Relaxed structures: Fm-3m TiN(100) on Fm-3m RbBr(100)

5 cells of TiN(100) on 2 of RbBr(100), with [031] along [001]; the film is strained by +2.5% and +2.5% in the plane and −0.8% along its normal. The learned potential PET-MAD placed the film on the substrate, for up to three pairs of terminations. DFT then relaxed up to 6 Å on each side of the interface, with the rest of the substrate held and the rest of the film rigid, and the same atoms of each slab alone.

The interface (12 Br, 30 N, 12 Rb and 30 Ti atoms), relaxed in r2SCAN+rVV10:
84
Lattice="4.8483 4.8483 0 -4.8483 4.8483 0 0 0 44.8" pbc="T T F"
Rb -2.424 2.425 7.055
Rb 2.424 2.424 7.055
Br -0.001 4.847 7.055
Br 4.847 4.847 7.055
Br 2.419 2.424 10.477
Rb -4.837 4.857 10.469
Rb 0.011 4.857 10.469
Br 2.419 7.272 10.477
Br 0 0 13.909
Rb -2.424 2.424 13.909
Rb 2.424 2.424 13.909
Br 0 4.848 13.909
Rb 0 0 17.337
Br -2.424 2.424 17.337
Br 2.424 2.424 17.337
Rb 0 4.848 17.337
Br -0.02 0.028 20.737
Br 0.054 4.81 20.736
Rb -2.376 7.232 20.746
Rb -2.439 2.455 20.756
Rb -0.029 0.074 24.112
Rb 0.083 4.752 24.11
Br -2.289 7.107 24.15
Br -2.506 2.57 24.176
N -0.904 4.316 27.229
N -3.848 5.289 27.229
N 1.979 3.367 27.293
N 2.966 6.235 27.29
N 0.047 7.225 27.257
Ti 0.049 2.378 27.415
Ti -2.849 3.326 27.351
Ti 3.914 4.309 27.436
Ti 1.031 5.293 27.436
Ti -1.904 6.278 27.357
N -2.861 3.345 29.341
N -1.891 6.258 29.342
N 0.048 2.377 29.362
Ti 1.983 3.333 29.409
Ti -0.939 4.333 29.379
N 3.926 4.318 29.373
Ti -3.815 5.269 29.379
N 1.018 5.285 29.373
Ti 2.962 6.271 29.407
Ti 0.049 7.226 29.392
Ti -2.855 3.353 31.441
Ti -1.897 6.25 31.442
Ti 0.048 2.377 31.452
N 1.987 3.347 31.489
N -0.921 4.317 31.478
Ti 3.932 4.306 31.454
N -3.831 5.286 31.478
Ti 1.014 5.297 31.454
N 2.958 6.256 31.489
N 0.048 7.226 31.483
N 0.05 2.376 33.542
N -2.859 3.346 33.542
N 3.929 4.316 33.542
N 1.02 5.285 33.542
N -1.889 6.255 33.542
Ti 1.986 3.348 33.566
Ti -0.923 4.318 33.566
Ti -3.832 5.287 33.566
Ti 2.956 6.257 33.566
Ti 0.047 7.226 33.566
Ti 0.048 2.377 35.632
Ti -2.861 3.346 35.632
Ti 3.927 4.316 35.632
Ti 1.018 5.286 35.632
Ti -1.891 6.255 35.632
N 1.99 3.346 35.653
N -0.919 4.315 35.653
N -3.828 5.285 35.653
N 2.959 6.255 35.653
N 0.05 7.224 35.653
Ti 1.989 3.346 37.61
Ti -0.92 4.315 37.61
Ti -3.829 5.285 37.61
Ti 2.959 6.255 37.61
Ti 0.05 7.224 37.61
N 0.051 2.377 37.768
N -2.858 3.347 37.768
N 3.93 4.317 37.768
N 1.021 5.287 37.768
N -1.888 6.256 37.768

The strained slab of Fm-3m TiN(100) alone (30 N and 30 Ti atoms), relaxed in r2SCAN+rVV10:
60
Lattice="4.8483 4.8483 0 -4.8483 4.8483 0 0 0 24" pbc="T T F"
N 1.99 3.35 6.746
N -0.919 4.319 6.746
N -3.828 5.289 6.746
N 2.959 6.259 6.746
N 0.05 7.228 6.746
Ti 0.05 2.38 6.898
Ti -2.859 3.349 6.898
Ti 3.929 4.319 6.897
Ti 1.02 5.288 6.897
Ti -1.889 6.258 6.898
N 0.05 2.38 8.851
N -2.858 3.35 8.851
Ti 1.989 3.35 8.892
Ti -0.919 4.319 8.892
N 3.929 4.319 8.851
Ti -3.828 5.289 8.892
N 1.02 5.289 8.851
N -1.889 6.259 8.851
Ti 2.959 6.258 8.892
Ti 0.05 7.229 8.892
Ti 0.051 2.38 10.94
Ti -2.859 3.35 10.94
Ti 3.93 4.32 10.94
Ti 1.02 5.289 10.94
Ti -1.889 6.258 10.94
N 1.99 3.35 10.978
N -0.919 4.319 10.978
N -3.828 5.289 10.978
N 2.959 6.259 10.978
N 0.05 7.228 10.978
N 0.053 2.38 13.035
N -2.856 3.349 13.035
N 3.931 4.319 13.035
N 1.022 5.289 13.035
N -1.887 6.258 13.035
Ti 1.989 3.351 13.06
Ti -0.92 4.321 13.06
Ti -3.829 5.29 13.06
Ti 2.958 6.26 13.06
Ti 0.049 7.23 13.06
Ti 0.051 2.38 15.126
Ti -2.858 3.35 15.126
N 1.992 3.349 15.146
N -0.917 4.319 15.146
Ti 3.929 4.319 15.126
N -3.826 5.288 15.146
Ti 1.02 5.289 15.126
Ti -1.889 6.259 15.126
N 2.962 6.258 15.146
N 0.053 7.228 15.146
Ti 1.992 3.349 17.104
Ti -0.917 4.319 17.104
Ti -3.826 5.288 17.104
Ti 2.961 6.258 17.104
Ti 0.052 7.228 17.104
N 0.054 2.381 17.262
N -2.855 3.35 17.262
N 3.932 4.32 17.262
N 1.023 5.29 17.262
N -1.886 6.259 17.262
